Relaxed crystal structures

ZnAlPS (Pmn21), relaxed in r2SCAN+rVV10:
{"group": "Pmn2_1", "cell": {"a": 3.835, "b": 7.639, "c": 5.42}, "sites": [["Zn", "2a", 0, 0.1338, 0], ["Al", "2a", 0, 0.6239, -0.01], ["P", "2a", 0, 0.3739, 0.7376], ["S", "2a", 0, 0.877, 0.7572]]}
